Relaxed crystal structures

LiNiRhF6 (P42nm), relaxed in r2SCAN+U:
{"group": "P4_2nm", "cell": {"a": 4.64, "c": 9.182}, "sites": [["Li", "2a", 0, 0, 0], ["Ni", "2a", 0, 0, 0.3304], ["Rh", "2a", 0, 0, 0.6665], ["F", "4c", 0.1947, 0.1947, 0.5007], ["F", "4c", 0.1958, 0.1958, 0.8318], ["F", "4c", 0.1979, 0.1979, 0.1651]]}

CsNiFeF6 (Imma), relaxed in r2SCAN+U:
{"group": "Imma", "cell": {"a": 7.283, "b": 7.394, "c": 10.372}, "sites": [["Cs", "4e", 0, 0.25, 0.6159], ["Ni", "4c", 0.25, 0.25, 0.25], ["Fe", "4a", 0, 0, 0], ["F", "4e", 0, 0.25, 0.3226], ["F", "4e", 0, 0.25, 0.9332], ["F", "16j", 0.1892, 0.0539, 0.1226]]}

NaTlNiF6 (P-31c), relaxed in r2SCAN+U:
{"group": "P-31c", "cell": {"a": 5.538, "c": 9.329}, "sites": [["Na", "2b", 0, 0, 0], ["Tl", "2c", "1/3", "2/3", 0.25], ["Ni", "2d", "2/3", "1/3", 0.25], ["F", "12i", 0.0237, 0.3647, 0.6342]]}

CsTlNiF6 (Imma), relaxed in r2SCAN+U:
{"group": "Imma", "cell": {"a": 7.554, "b": 7.913, "c": 10.618}, "sites": [["Cs", "4e", 0, 0.25, 0.5864], ["Tl", "4a", 0, 0, 0], ["Ni", "4c", 0.25, 0.25, 0.25], ["F", "4e", 0, 0.25, 0.2955], ["F", "4e", 0, 0.25, 0.9039], ["F", "16j", 0.2185, 0.0681, 0.1189]]}

RbMgNiF6 (Imma), relaxed in r2SCAN+U:
{"group": "Imma", "cell": {"a": 7.013, "b": 7.392, "c": 9.841}, "sites": [["Rb", "4e", 0, 0.25, 0.6238], ["Mg", "4c", 0.25, 0.25, 0.25], ["Ni", "4a", 0, 0, 0], ["F", "4e", 0, 0.25, 0.3297], ["F", "4e", 0, 0.25, 0.9286], ["F", "16j", 0.1856, 0.0498, 0.1221]]}

KNiAlF6 (Imma), relaxed in r2SCAN+U:
{"group": "Imma", "cell": {"a": 7.01, "b": 7.028, "c": 9.913}, "sites": [["K", "4e", 0, 0.25, 0.6319], ["Ni", "4a", 0, 0, 0], ["Al", "4c", 0.25, 0.25, 0.25], ["F", "4e", 0, 0.25, 0.294], ["F", "4e", 0, 0.25, 0.9089], ["F", "16j", 0.2149, 0.0682, 0.126]]}

LiTlNiF6 (P42nm), relaxed in r2SCAN+U:
{"group": "P4_2nm", "cell": {"a": 4.814, "c": 9.574}, "sites": [["Li", "2a", 0, 0, 0], ["Tl", "2a", 0, 0, 0.3331], ["Ni", "2a", 0, 0, 0.6673], ["F", "4c", 0.1826, 0.1826, 0.8319], ["F", "4c", 0.1991, 0.1991, 0.5119], ["F", "4c", 0.2053, 0.2053, 0.1594]]}

LiYNiF6 (P42nm), relaxed in r2SCAN+U:
{"group": "P4_2nm", "cell": {"a": 4.853, "c": 9.553}, "sites": [["Li", "2a", 0, 0, 0], ["Y", "2a", 0, 0, 0.3354], ["Ni", "2a", 0, 0, 0.6698], ["F", "4c", 0.1843, 0.1843, 0.8334], ["F", "4c", 0.2005, 0.2005, 0.5137], ["F", "4c", 0.2079, 0.2079, 0.1641]]}

KNiGaF6 (P312), relaxed in r2SCAN+U:
{"group": "P312", "cell": {"a": 5.203, "c": 5.728}, "sites": [["K", "1a", 0, 0, 0], ["Ni", "1d", "1/3", "2/3", 0.5], ["Ga", "1f", "2/3", "1/3", 0.5], ["F", "6l", 0.3813, 0.016, 0.686]]}

NaTlNiF6 (P-31c), relaxed in HSE06:
{"group": "P-31c", "cell": {"a": 5.547, "c": 9.66}, "sites": [["Na", "2b", 0, 0, 0], ["Tl", "2c", "1/3", "2/3", 0.25], ["Ni", "2d", "2/3", "1/3", 0.25], ["F", "12i", 0.0212, 0.3661, 0.6381]]}
